Relaxed structures from a DFT study of ZnEt2 adsorbed on bare Si0.5Ge0.5(100), with buckled dimers (p(2×2))

They can include metastable forms and reference structures, such as a clean host or a free molecule. Learned potentials proposed many of the starting structures, and made any amorphous part.

A slab (C4Ge28H26Si28Zn), relaxed in r2SCAN+rVV10 with the first 32 atoms held:
87
Lattice="11.0667 0 0 0 11.0667 0 0 0 34" pbc="T T F"
H 3.598 0.842 5.015
H 9.121 0.841 5.006
H 4.704 1.916 5.021
H 10.257 1.954 5.036
H 0.807 3.582 5.037
H 6.372 3.599 5.017
H 1.93 4.685 5.029
H 7.483 4.721 5.046
H 9.133 6.326 5.044
H 3.584 6.371 5
H 4.724 7.489 5.036
H 10.237 7.505 5.044
H 0.831 9.102 5.049
H 6.342 9.119 5.042
H 1.928 10.234 5.017
H 7.467 10.225 5.018
Ge 2.767 0 5.959
Ge 8.3 0 5.959
Si 0 2.767 5.959
Ge 5.533 2.767 5.959
Ge 2.767 5.533 5.959
Si 8.3 5.533 5.959
Si 0 8.3 5.959
Si 5.533 8.3 5.959
Si 1.383 1.383 7.343
Ge 6.917 1.383 7.343
Si 4.15 4.15 7.343
Ge 9.683 4.15 7.343
Si 1.383 6.917 7.343
Si 6.917 6.917 7.343
Ge 4.15 9.683 7.343
Ge 9.683 9.683 7.343
Si 2.712 2.825 8.672
Si 0.033 5.526 8.703
Ge 5.542 5.519 8.724
Ge 2.766 8.264 8.736
Si 8.244 8.321 8.691
Si 5.548 11.054 8.714
Ge 0.011 0.03 8.769
Ge 8.351 2.716 8.784
Ge 4.078 1.367 9.969
Ge 9.639 6.91 9.988
Si 1.35 4.149 10.131
Si 6.951 4.133 10.054
Si 1.397 9.654 10.062
Si 9.729 1.383 10.239
Ge 4.187 6.922 10.214
Ge 6.904 9.695 10.184
Ge 5.521 2.745 11.363
Si 8.265 5.529 11.37
Ge 11.004 8.332 11.403
Si 2.748 11.041 11.356
Si 0.039 2.775 11.573
Ge 2.693 5.553 11.593
Si 5.54 8.321 11.64
Ge 8.379 11.039 11.673
Si 1.419 1.257 12.791
Ge 4.152 4.109 12.926
Ge 9.627 4.214 12.882
Si 7.057 6.947 12.87
Si 4.029 9.715 12.868
Ge 7.015 1.555 13.004
Ge 1.447 7.137 13.016
Si 9.758 9.569 13.007
Si 4.957 0.613 13.642
Si 10.398 6.335 13.647
Si 6.26 4.912 13.652
Ge 3.201 2.197 14.148
Si 0.512 10.596 14.124
Ge 7.915 3.331 14.541
Ge 8.703 7.875 14.466
Ge 2.365 8.905 14.529
H 10.513 1.158 15.667
C 0.072 0.27 15.825
Zn 2.284 3.049 16.144
H 1.019 0.63 16.253
H 10.759 4.734 16.254
H 1.036 5.874 16.367
H 9.479 10.073 16.434
C 10.463 10.374 16.799
C 0.451 5.14 16.93
H 11.052 9.462 16.93
C 1.335 4.034 17.517
H 10.984 5.688 17.712
H 10.329 10.83 17.782
H 0.735 3.322 18.091
H 2.073 4.453 18.207

A slab (C4Ge28H26Si28Zn), relaxed in r2SCAN+rVV10 with the first 32 atoms held:
87
Lattice="11.0667 0 0 0 11.0667 0 0 0 34" pbc="T T F"
H 3.598 0.842 5.015
H 9.121 0.841 5.006
H 4.704 1.916 5.021
H 10.257 1.954 5.036
H 0.807 3.582 5.037
H 6.372 3.599 5.017
H 1.93 4.685 5.029
H 7.483 4.721 5.046
H 9.133 6.326 5.044
H 3.584 6.371 5
H 4.724 7.489 5.036
H 10.237 7.505 5.044
H 0.831 9.102 5.049
H 6.342 9.119 5.042
H 1.928 10.234 5.017
H 7.467 10.225 5.018
Ge 2.767 0 5.959
Ge 8.3 0 5.959
Si 0 2.767 5.959
Ge 5.533 2.767 5.959
Ge 2.767 5.533 5.959
Si 8.3 5.533 5.959
Si 0 8.3 5.959
Si 5.533 8.3 5.959
Si 1.383 1.383 7.343
Ge 6.917 1.383 7.343
Si 4.15 4.15 7.343
Ge 9.683 4.15 7.343
Si 1.383 6.917 7.343
Si 6.917 6.917 7.343
Ge 4.15 9.683 7.343
Ge 9.683 9.683 7.343
Si 2.711 2.825 8.673
Si 0.04 5.514 8.701
Ge 5.537 5.53 8.717
Ge 2.767 8.264 8.742
Si 8.244 8.317 8.686
Si 5.537 11.064 8.718
Ge 0.017 0.024 8.772
Ge 8.357 2.716 8.786
Ge 4.059 1.371 9.988
Si 6.946 4.144 10.031
Ge 9.65 6.908 9.975
Si 1.356 4.146 10.141
Si 1.413 9.664 10.075
Si 9.745 1.386 10.242
Ge 4.184 6.917 10.228
Ge 6.894 9.689 10.165
Ge 5.517 2.782 11.342
Si 8.259 5.536 11.345
Ge 11.017 8.314 11.392
Si 2.735 11.055 11.406
Si 0.091 2.732 11.596
Ge 2.707 5.532 11.617
Si 5.529 8.339 11.641
Ge 8.386 11.018 11.632
Ge 9.71 4.268 12.816
Si 7.06 6.962 12.847
Si 1.479 1.28 12.909
Ge 6.939 1.476 12.906
Si 4.04 9.736 12.896
Ge 4.07 4.007 12.981
Ge 1.481 7.148 13.034
Si 9.763 9.559 12.963
Si 4.822 0.709 13.64
Si 6.109 4.995 13.622
Si 10.419 6.391 13.655
Si 0.474 10.588 14.135
Ge 7.85 3.411 14.194
Ge 3.143 2.25 14.495
Ge 8.696 7.9 14.455
Ge 2.371 8.925 14.55
H 10.111 0.916 15.555
C 10.797 0.09 15.8
H 6.77 10.191 16.03
Zn 7.644 2.088 16.128
H 10.162 10.335 16.15
H 5.341 0.035 16.533
H 1.302 1.374 16.594
C 0.704 0.512 16.897
C 6.303 10.703 16.876
H 1.398 10.771 17.136
C 7.201 0.74 17.445
H 6.079 9.94 17.627
H 8.142 0.321 17.816
H 0.175 0.779 17.816
H 6.72 1.236 18.293

A slab (C4Ge28H26Si28Zn), relaxed in r2SCAN+rVV10 with the first 32 atoms held:
87
Lattice="11.0667 0 0 0 11.0667 0 0 0 34" pbc="T T F"
H 3.598 0.842 5.015
H 9.121 0.841 5.006
H 4.704 1.916 5.021
H 10.257 1.954 5.036
H 0.807 3.582 5.037
H 6.372 3.599 5.017
H 1.93 4.685 5.029
H 7.483 4.721 5.046
H 9.133 6.326 5.044
H 3.584 6.371 5
H 4.724 7.489 5.036
H 10.237 7.505 5.044
H 0.831 9.102 5.049
H 6.342 9.119 5.042
H 1.928 10.234 5.017
H 7.467 10.225 5.018
Ge 2.767 0 5.959
Ge 8.3 0 5.959
Si 0 2.767 5.959
Ge 5.533 2.767 5.959
Ge 2.767 5.533 5.959
Si 8.3 5.533 5.959
Si 0 8.3 5.959
Si 5.533 8.3 5.959
Si 1.383 1.383 7.343
Ge 6.917 1.383 7.343
Si 4.15 4.15 7.343
Ge 9.683 4.15 7.343
Si 1.383 6.917 7.343
Si 6.917 6.917 7.343
Ge 4.15 9.683 7.343
Ge 9.683 9.683 7.343
Si 2.706 2.833 8.669
Si 0.033 5.531 8.709
Ge 5.546 5.509 8.732
Ge 2.773 8.257 8.738
Si 8.248 8.318 8.687
Si 5.549 11.052 8.71
Ge 0.008 0.038 8.757
Ge 8.342 2.722 8.79
Ge 4.089 1.388 9.953
Ge 9.63 6.913 9.997
Si 1.387 9.66 10.036
Si 6.958 4.139 10.084
Si 1.355 4.156 10.141
Si 9.736 1.387 10.229
Ge 4.186 6.902 10.228
Ge 6.901 9.681 10.174
Si 2.765 11.028 11.309
Ge 5.507 2.742 11.391
Si 8.286 5.526 11.4
Ge 0.008 8.298 11.394
Si 0.009 2.804 11.571
Ge 2.69 5.551 11.635
Si 5.567 8.286 11.639
Ge 8.383 11.033 11.64
Si 1.468 1.33 12.746
Si 4.042 9.697 12.806
Ge 9.648 4.272 12.901
Si 7.087 6.944 12.917
Ge 7.042 1.53 13.005
Ge 4.174 4.124 12.974
Ge 1.321 7.059 13.022
Si 9.682 9.504 12.987
Si 4.986 0.585 13.6
Si 0.678 10.36 13.584
Si 6.314 4.894 13.671
Ge 3.267 2.184 14.18
Si 10.534 6.094 14.203
Ge 2.392 8.862 14.449
Ge 7.951 3.297 14.516
Ge 8.737 7.845 14.524
H 0.774 4.644 15.695
C 11.047 5.38 15.889
H 10.009 0.917 15.966
Zn 1.913 1.853 16.076
H 10.192 4.809 16.272
H 10.935 10.585 16.515
H 1.328 6.949 16.573
C 10.524 0.483 16.828
C 0.443 6.411 16.917
H 10.729 7.152 17.105
C 0.543 1.415 17.374
H 9.76 0.274 17.583
H 0.107 2.362 17.709
H 0.69 5.94 17.872
H 1.038 0.971 18.242

A slab (C4Ge28H26Si28Zn), relaxed in r2SCAN+rVV10 with the first 32 atoms held:
87
Lattice="11.0667 0 0 0 11.0667 0 0 0 34" pbc="T T F"
H 3.598 0.842 5.015
H 9.121 0.841 5.006
H 4.704 1.916 5.021
H 10.257 1.954 5.036
H 0.807 3.582 5.037
H 6.372 3.599 5.017
H 1.93 4.685 5.029
H 7.483 4.721 5.046
H 9.133 6.326 5.044
H 3.584 6.371 5
H 4.724 7.489 5.036
H 10.237 7.505 5.044
H 0.831 9.102 5.049
H 6.342 9.119 5.042
H 1.928 10.234 5.017
H 7.467 10.225 5.018
Ge 2.767 0 5.959
Ge 8.3 0 5.959
Si 0 2.767 5.959
Ge 5.533 2.767 5.959
Ge 2.767 5.533 5.959
Si 8.3 5.533 5.959
Si 0 8.3 5.959
Si 5.533 8.3 5.959
Si 1.383 1.383 7.343
Ge 6.917 1.383 7.343
Si 4.15 4.15 7.343
Ge 9.683 4.15 7.343
Si 1.383 6.917 7.343
Si 6.917 6.917 7.343
Ge 4.15 9.683 7.343
Ge 9.683 9.683 7.343
Si 2.707 2.827 8.679
Si 0.049 5.517 8.7
Ge 5.54 5.518 8.726
Ge 2.767 8.259 8.74
Si 8.246 8.317 8.681
Si 5.535 11.066 8.719
Ge 0.01 0.039 8.763
Ge 8.348 2.719 8.784
Ge 4.099 1.414 9.994
Ge 9.66 6.919 9.963
Si 1.424 9.697 10.049
Si 6.962 4.148 10.054
Si 9.741 1.395 10.237
Si 1.348 4.139 10.154
Ge 4.156 6.884 10.228
Ge 6.886 9.675 10.163
Si 8.328 5.516 11.335
Ge 5.552 2.784 11.409
Ge 0.03 8.3 11.356
Si 2.777 11.058 11.378
Si 0.028 2.776 11.613
Si 5.523 8.293 11.616
Ge 8.342 11.058 11.615
Ge 2.699 5.497 11.657
Si 6.991 6.826 12.778
Si 1.502 1.344 12.867
Ge 9.598 4.224 12.906
Si 9.708 9.555 12.895
Si 4.034 9.679 12.864
Ge 6.969 1.487 13.011
Ge 1.312 7.045 13.001
Ge 4.062 3.98 13.056
Si 4.863 0.632 13.64
Si 6.2 4.787 13.647
Si 0.704 10.357 13.617
Si 10.524 6.056 14.177
Ge 8.753 7.753 14.185
Ge 3.168 2.151 14.534
Ge 7.899 3.261 14.521
Ge 2.369 8.8 14.474
H 0.594 3.59 15.554
H 1.849 4.825 15.601
Zn 7.376 8.767 15.808
C 10.911 5.589 15.965
C 0.911 4.504 16.064
H 6.404 0.651 16.18
H 9.978 5.261 16.437
H 5.08 9.527 16.369
H 0.161 6.498 16.488
C 6.038 9.672 16.883
C 6.307 0.094 17.117
H 1.131 4.24 17.101
H 7.23 0.261 17.675
H 5.495 0.563 17.682
H 5.954 9.14 17.835

A slab (C4Ge28H26Si28Zn), relaxed in r2SCAN+rVV10 with the first 32 atoms held:
87
Lattice="11.0667 0 0 0 11.0667 0 0 0 34" pbc="T T F"
H 3.598 0.842 5.015
H 9.121 0.841 5.006
H 4.704 1.916 5.021
H 10.257 1.954 5.036
H 0.807 3.582 5.037
H 6.372 3.599 5.017
H 1.93 4.685 5.029
H 7.483 4.721 5.046
H 9.133 6.326 5.044
H 3.584 6.371 5
H 4.724 7.489 5.036
H 10.237 7.505 5.044
H 0.831 9.102 5.049
H 6.342 9.119 5.042
H 1.928 10.234 5.017
H 7.467 10.225 5.018
Ge 2.767 0 5.959
Ge 8.3 0 5.959
Si 0 2.767 5.959
Ge 5.533 2.767 5.959
Ge 2.767 5.533 5.959
Si 8.3 5.533 5.959
Si 0 8.3 5.959
Si 5.533 8.3 5.959
Si 1.383 1.383 7.343
Ge 6.917 1.383 7.343
Si 4.15 4.15 7.343
Ge 9.683 4.15 7.343
Si 1.383 6.917 7.343
Si 6.917 6.917 7.343
Ge 4.15 9.683 7.343
Ge 9.683 9.683 7.343
Si 2.711 2.825 8.672
Si 0.033 5.526 8.703
Ge 5.542 5.519 8.723
Ge 2.766 8.264 8.735
Si 8.244 8.321 8.692
Si 5.549 11.053 8.714
Ge 0.011 0.029 8.77
Ge 8.351 2.716 8.784
Ge 4.079 1.367 9.968
Ge 9.639 6.911 9.989
Si 1.35 4.15 10.131
Si 6.95 4.133 10.054
Si 1.397 9.652 10.062
Si 9.729 1.382 10.239
Ge 4.186 6.921 10.215
Ge 6.903 9.695 10.184
Ge 5.52 2.746 11.363
Si 8.264 5.529 11.369
Ge 11.004 8.331 11.407
Si 2.75 11.04 11.354
Si 0.039 2.775 11.571
Ge 2.693 5.553 11.594
Si 5.539 8.32 11.641
Ge 8.379 11.037 11.672
Si 1.422 1.258 12.787
Ge 4.154 4.111 12.926
Ge 9.625 4.213 12.879
Si 7.058 6.948 12.87
Si 4.028 9.713 12.869
Ge 7.014 1.554 13.001
Ge 1.446 7.134 13.02
Si 9.758 9.57 13.009
Si 4.955 0.613 13.639
Si 10.396 6.331 13.649
Si 6.261 4.914 13.655
Ge 3.203 2.2 14.146
Si 0.513 10.6 14.12
Ge 7.915 3.329 14.538
Ge 8.703 7.874 14.469
Ge 2.364 8.905 14.53
H 10.541 1.185 15.656
C 0.077 0.282 15.82
Zn 2.24 2.988 16.145
H 1.029 0.618 16.256
H 10.599 4.484 16.269
H 0.793 5.715 16.404
H 9.45 10.127 16.419
C 10.438 10.404 16.79
H 11.004 9.478 16.925
C 0.26 4.932 16.953
C 1.22 3.884 17.528
H 10.754 5.43 17.742
H 10.309 10.864 17.772
H 0.669 3.121 18.085
H 1.92 4.345 18.23

A slab (C4Ge28H26Si28Zn), relaxed in r2SCAN+rVV10 with the first 32 atoms held:
87
Lattice="11.0667 0 0 0 11.0667 0 0 0 34" pbc="T T F"
H 3.598 0.842 5.015
H 9.121 0.841 5.006
H 4.704 1.916 5.021
H 10.257 1.954 5.036
H 0.807 3.582 5.037
H 6.372 3.599 5.017
H 1.93 4.685 5.029
H 7.483 4.721 5.046
H 9.133 6.326 5.044
H 3.584 6.371 5
H 4.724 7.489 5.036
H 10.237 7.505 5.044
H 0.831 9.102 5.049
H 6.342 9.119 5.042
H 1.928 10.234 5.017
H 7.467 10.225 5.018
Ge 2.767 0 5.959
Ge 8.3 0 5.959
Si 0 2.767 5.959
Ge 5.533 2.767 5.959
Ge 2.767 5.533 5.959
Si 8.3 5.533 5.959
Si 0 8.3 5.959
Si 5.533 8.3 5.959
Si 1.383 1.383 7.343
Ge 6.917 1.383 7.343
Si 4.15 4.15 7.343
Ge 9.683 4.15 7.343
Si 1.383 6.917 7.343
Si 6.917 6.917 7.343
Ge 4.15 9.683 7.343
Ge 9.683 9.683 7.343
Si 5.531 0 8.72
Si 2.71 2.829 8.674
Si 0.041 5.524 8.699
Ge 5.546 5.516 8.723
Ge 2.772 8.255 8.739
Si 8.238 8.329 8.686
Ge 0.009 0.028 8.765
Ge 8.349 2.717 8.785
Ge 4.081 1.401 9.994
Ge 9.632 6.905 9.963
Si 6.946 4.129 10.057
Si 1.353 4.151 10.137
Si 1.415 9.67 10.051
Si 9.736 1.384 10.234
Ge 4.19 6.906 10.223
Ge 6.885 9.695 10.173
Si 8.269 5.537 11.349
Ge 5.529 2.769 11.415
Ge 11.043 8.302 11.374
Si 2.749 11.047 11.377
Ge 8.337 0.004 11.644
Si 0.044 2.769 11.574
Ge 2.739 5.499 11.618
Si 5.533 8.323 11.639
Si 7.017 6.897 12.837
Si 1.488 1.356 12.858
Ge 9.613 4.201 12.859
Si 9.665 9.539 12.938
Si 4.058 9.748 12.866
Ge 6.993 1.54 13.045
Ge 4.078 4.005 13.043
Ge 1.479 7.101 13.006
Si 10.436 6.287 13.623
Si 0.644 10.394 13.622
Si 4.873 0.706 13.668
Si 6.189 4.877 13.667
Ge 8.709 7.817 14.388
Ge 3.131 2.208 14.535
Ge 2.387 8.899 14.51
Ge 7.908 3.34 14.552
H 5.318 8.203 15.035
H 8.65 0.281 15.139
Zn 7.211 9.504 16.035
C 5.671 8.302 16.072
H 6.767 6.409 16.153
H 10.329 9.72 16.191
C 8.517 10.948 16.156
H 5.052 6.259 16.568
H 4.846 8.784 16.609
H 10.597 0.328 16.694
H 8.088 0.712 16.729
C 5.929 6.912 16.654
C 9.881 10.564 16.731
H 6.192 6.954 17.714
H 9.81 10.253 17.776

A slab (C4Ge28H26Si28Zn), relaxed in r2SCAN+rVV10 with the first 32 atoms held:
87
Lattice="11.0667 0 0 0 11.0667 0 0 0 34" pbc="T T F"
H 3.598 0.842 5.015
H 9.121 0.841 5.006
H 4.704 1.916 5.021
H 10.257 1.954 5.036
H 0.807 3.582 5.037
H 6.372 3.599 5.017
H 1.93 4.685 5.029
H 7.483 4.721 5.046
H 9.133 6.326 5.044
H 3.584 6.371 5
H 4.724 7.489 5.036
H 10.237 7.505 5.044
H 0.831 9.102 5.049
H 6.342 9.119 5.042
H 1.928 10.234 5.017
H 7.467 10.225 5.018
Ge 2.767 0 5.959
Ge 8.3 0 5.959
Si 0 2.767 5.959
Ge 5.533 2.767 5.959
Ge 2.767 5.533 5.959
Si 8.3 5.533 5.959
Si 0 8.3 5.959
Si 5.533 8.3 5.959
Si 1.383 1.383 7.343
Ge 6.917 1.383 7.343
Si 4.15 4.15 7.343
Ge 9.683 4.15 7.343
Si 1.383 6.917 7.343
Si 6.917 6.917 7.343
Ge 4.15 9.683 7.343
Ge 9.683 9.683 7.343
Si 5.53 0.003 8.723
Si 2.713 2.825 8.679
Si 0.049 5.508 8.695
Ge 5.542 5.523 8.719
Ge 2.765 8.263 8.737
Si 8.243 8.323 8.686
Ge 0.01 0.025 8.772
Ge 8.355 2.718 8.781
Ge 4.072 1.389 10.007
Si 6.945 4.132 10.042
Ge 9.655 6.9 9.952
Si 1.352 4.138 10.148
Si 1.421 9.672 10.07
Si 9.741 1.394 10.238
Ge 4.176 6.91 10.215
Ge 6.89 9.695 10.169
Si 8.282 5.534 11.321
Si 2.729 0.001 11.407
Ge 5.542 2.774 11.397
Ge 11.027 8.298 11.366
Ge 8.343 0.005 11.633
Si 0.069 2.743 11.605
Ge 2.724 5.511 11.617
Si 5.505 8.343 11.624
Si 6.969 6.869 12.777
Si 1.467 1.29 12.915
Ge 9.598 4.18 12.85
Si 9.792 9.627 12.881
Si 4.032 9.744 12.887
Ge 6.972 1.525 13.02
Ge 4.075 4.013 13.025
Ge 1.495 7.143 13.013
Si 4.84 0.713 13.646
Si 6.188 4.839 13.652
Si 10.509 6.214 13.652
Ge 8.757 7.819 14.117
Si 0.487 10.574 14.132
Ge 3.138 2.232 14.501
Ge 7.899 3.314 14.537
Ge 2.374 8.917 14.537
H 9.929 0.586 15.654
C 10.807 11.018 15.83
Zn 7.865 8.72 16.101
H 10.422 10.07 16.232
H 6.435 0.407 16.308
H 5.17 10.237 16.274
H 0.995 1.591 16.51
C 0.676 0.603 16.845
C 5.926 10.713 16.908
H 1.578 0.005 16.996
C 6.912 9.69 17.482
H 5.386 0.176 17.699
H 0.187 0.722 17.816
H 6.39 8.96 18.108
H 7.65 10.182 18.122

A slab (C4Ge28H26Si28Zn), relaxed in r2SCAN+rVV10 with the first 32 atoms held:
87
Lattice="11.0667 0 0 0 11.0667 0 0 0 34" pbc="T T F"
H 3.598 0.842 5.015
H 9.121 0.841 5.006
H 4.704 1.916 5.021
H 10.257 1.954 5.036
H 0.807 3.582 5.037
H 6.372 3.599 5.017
H 1.93 4.685 5.029
H 7.483 4.721 5.046
H 9.133 6.326 5.044
H 3.584 6.371 5
H 4.724 7.489 5.036
H 10.237 7.505 5.044
H 0.831 9.102 5.049
H 6.342 9.119 5.042
H 1.928 10.234 5.017
H 7.467 10.225 5.018
Ge 2.767 0 5.959
Ge 8.3 0 5.959
Si 0 2.767 5.959
Ge 5.533 2.767 5.959
Ge 2.767 5.533 5.959
Si 8.3 5.533 5.959
Si 0 8.3 5.959
Si 5.533 8.3 5.959
Si 1.383 1.383 7.343
Ge 6.917 1.383 7.343
Si 4.15 4.15 7.343
Ge 9.683 4.15 7.343
Si 1.383 6.917 7.343
Si 6.917 6.917 7.343
Ge 4.15 9.683 7.343
Ge 9.683 9.683 7.343
Si 5.531 0.002 8.726
Si 2.713 2.819 8.672
Si 0.048 5.513 8.695
Ge 5.548 5.527 8.723
Ge 2.771 8.256 8.74
Si 8.234 8.326 8.686
Ge 0.009 0.028 8.764
Ge 8.348 2.725 8.787
Ge 4.106 1.429 10.006
Ge 9.656 6.918 9.952
Si 1.348 4.127 10.134
Si 6.96 4.157 10.06
Si 1.458 9.716 10.052
Si 9.724 1.372 10.229
Ge 4.177 6.897 10.23
Ge 6.873 9.677 10.18
Ge 0.018 8.316 11.329
Ge 5.586 2.785 11.41
Si 8.303 5.564 11.352
Si 2.804 11.059 11.397
Ge 8.297 0.019 11.637
Si 0.048 2.729 11.574
Ge 2.75 5.444 11.611
Si 5.485 8.334 11.662
Si 6.918 6.819 12.813
Si 1.495 1.321 12.873
Ge 9.561 4.097 12.87
Ge 1.443 7.045 12.947
Si 9.68 9.551 12.863
Si 4.048 9.777 12.918
Ge 6.836 1.46 13.002
Ge 4.03 3.913 13.062
Si 6.149 4.746 13.636
Si 10.473 6.119 13.643
Si 0.675 10.344 13.595
Si 4.993 0.46 14.18
Ge 8.721 7.709 14.162
Ge 7.843 3.22 14.507
Ge 2.36 8.805 14.458
Ge 3.124 2.136 14.564
H 6.354 10.092 15.638
H 10.05 0.993 15.815
C 5.708 10.956 15.854
Zn 8.992 9.139 16.012
H 6.378 0.689 16.193
H 0.339 0.039 16.429
C 10.449 0.496 16.703
H 4.061 9.775 16.656
C 4.703 10.607 16.95
H 4.054 0.392 17.169
C 9.469 10.532 17.272
H 10.673 1.281 17.432
H 8.538 11.016 17.582
H 5.209 10.327 17.878
H 9.885 10.051 18.162

A slab (C4Ge28H26Si28Zn), relaxed in r2SCAN+rVV10 with the first 32 atoms held:
87
Lattice="11.0667 0 0 0 11.0667 0 0 0 34" pbc="T T F"
H 3.598 0.842 5.015
H 9.121 0.841 5.006
H 4.704 1.916 5.021
H 10.257 1.954 5.036
H 0.807 3.582 5.037
H 6.372 3.599 5.017
H 1.93 4.685 5.029
H 7.483 4.721 5.046
H 9.133 6.326 5.044
H 3.584 6.371 5
H 4.724 7.489 5.036
H 10.237 7.505 5.044
H 0.831 9.102 5.049
H 6.342 9.119 5.042
H 1.928 10.234 5.017
H 7.467 10.225 5.018
Ge 2.767 0 5.959
Ge 8.3 0 5.959
Si 0 2.767 5.959
Ge 5.533 2.767 5.959
Ge 2.767 5.533 5.959
Si 8.3 5.533 5.959
Si 0 8.3 5.959
Si 5.533 8.3 5.959
Si 1.383 1.383 7.343
Ge 6.917 1.383 7.343
Si 4.15 4.15 7.343
Ge 9.683 4.15 7.343
Si 1.383 6.917 7.343
Si 6.917 6.917 7.343
Ge 4.15 9.683 7.343
Ge 9.683 9.683 7.343
Si 2.712 2.828 8.673
Si 0.043 5.522 8.7
Ge 5.542 5.516 8.721
Ge 2.771 8.255 8.741
Si 8.242 8.328 8.683
Si 5.536 11.064 8.721
Ge 0.011 0.028 8.765
Ge 8.351 2.716 8.787
Ge 4.085 1.402 9.993
Ge 9.638 6.911 9.963
Si 1.356 4.146 10.138
Si 6.944 4.132 10.051
Si 1.414 9.671 10.055
Si 9.74 1.383 10.237
Ge 4.183 6.899 10.227
Ge 6.892 9.689 10.173
Si 8.264 5.543 11.335
Ge 5.542 2.765 11.415
Ge 11.049 8.301 11.383
Si 2.753 11.049 11.376
Si 0.049 2.769 11.579
Ge 2.731 5.492 11.63
Si 5.54 8.309 11.633
Ge 8.36 11.051 11.643
Ge 9.618 4.227 12.833
Si 7.03 6.9 12.844
Si 1.489 1.346 12.869
Si 4.065 9.732 12.85
Ge 7.007 1.512 13.03
Ge 1.453 7.083 13.019
Si 9.66 9.511 12.964
Ge 4.076 3.991 13.052
Si 4.883 0.692 13.634
Si 6.189 4.87 13.641
Si 0.646 10.376 13.629
Si 10.388 6.318 13.67
Ge 3.154 2.176 14.536
Ge 7.918 3.339 14.486
Ge 8.658 7.85 14.479
Ge 2.401 8.883 14.501
H 0.662 3.906 15.083
H 8.842 0.072 15.233
Zn 10.139 2.142 15.962
C 0.238 3.7 16.074
H 9.737 5.231 16.082
C 9.212 0.445 16.197
H 10.895 10.113 16.331
C 10.641 4.954 16.641
H 0.241 5.825 16.64
H 1.095 3.418 16.697
H 8.309 0.682 16.774
C 10.022 10.43 16.915
H 9.429 9.53 17.11
H 10.312 4.809 17.673
H 10.41 10.78 17.875

A slab (C4Ge28H26Si28Zn), relaxed in r2SCAN+rVV10 with the first 32 atoms held:
87
Lattice="11.0667 0 0 0 11.0667 0 0 0 34" pbc="T T F"
H 3.598 0.842 5.015
H 9.121 0.841 5.006
H 4.704 1.916 5.021
H 10.257 1.954 5.036
H 0.807 3.582 5.037
H 6.372 3.599 5.017
H 1.93 4.685 5.029
H 7.483 4.721 5.046
H 9.133 6.326 5.044
H 3.584 6.371 5
H 4.724 7.489 5.036
H 10.237 7.505 5.044
H 0.831 9.102 5.049
H 6.342 9.119 5.042
H 1.928 10.234 5.017
H 7.467 10.225 5.018
Ge 2.767 0 5.959
Ge 8.3 0 5.959
Si 0 2.767 5.959
Ge 5.533 2.767 5.959
Ge 2.767 5.533 5.959
Si 8.3 5.533 5.959
Si 0 8.3 5.959
Si 5.533 8.3 5.959
Si 1.383 1.383 7.343
Ge 6.917 1.383 7.343
Si 4.15 4.15 7.343
Ge 9.683 4.15 7.343
Si 1.383 6.917 7.343
Si 6.917 6.917 7.343
Ge 4.15 9.683 7.343
Ge 9.683 9.683 7.343
Si 2.709 2.827 8.671
Si 0.039 5.526 8.703
Ge 5.549 5.514 8.727
Ge 2.772 8.251 8.738
Si 8.242 8.324 8.687
Si 5.542 11.063 8.716
Ge 0.007 0.035 8.762
Ge 8.348 2.716 8.789
Ge 4.107 1.415 9.977
Ge 9.647 6.923 9.98
Si 1.426 9.687 10.037
Si 1.342 4.138 10.135
Si 6.967 4.145 10.068
Si 9.727 1.376 10.241
Ge 4.182 6.895 10.226
Ge 6.89 9.686 10.174
Si 2.782 11.056 11.342
Ge 5.541 2.782 11.414
Si 8.293 5.548 11.374
Ge 11.063 8.338 11.38
Si 0.033 2.758 11.582
Ge 2.713 5.488 11.611
Si 5.541 8.303 11.633
Ge 8.345 11.047 11.66
Si 1.477 1.301 12.812
Si 4.045 9.71 12.841
Ge 9.603 4.175 12.906
Si 7.014 6.888 12.859
Ge 6.973 1.513 13.037
Ge 4.045 3.996 13.038
Ge 1.424 7.07 12.982
Si 9.642 9.501 12.99
Si 4.857 0.662 13.64
Si 6.161 4.852 13.632
Si 0.648 10.338 13.624
Si 10.384 6.277 13.682
Ge 3.107 2.165 14.473
Ge 7.853 3.325 14.547
Ge 8.657 7.813 14.495
Ge 2.395 8.83 14.486
H 10.404 1.667 15.01
H 2.253 5.456 15.268
C 10.798 1.858 16.018
Zn 0.924 3.399 15.954
H 1.28 0.307 16.068
C 1.865 5.083 16.224
H 0.184 6.486 16.336
C 0.356 0.588 16.593
H 9.925 2.147 16.614
H 10.746 10.792 16.555
H 2.755 4.837 16.816
C 1.05 6.168 16.93
H 1.641 7.069 17.129
H 0.645 0.715 17.64
H 0.65 5.821 17.886
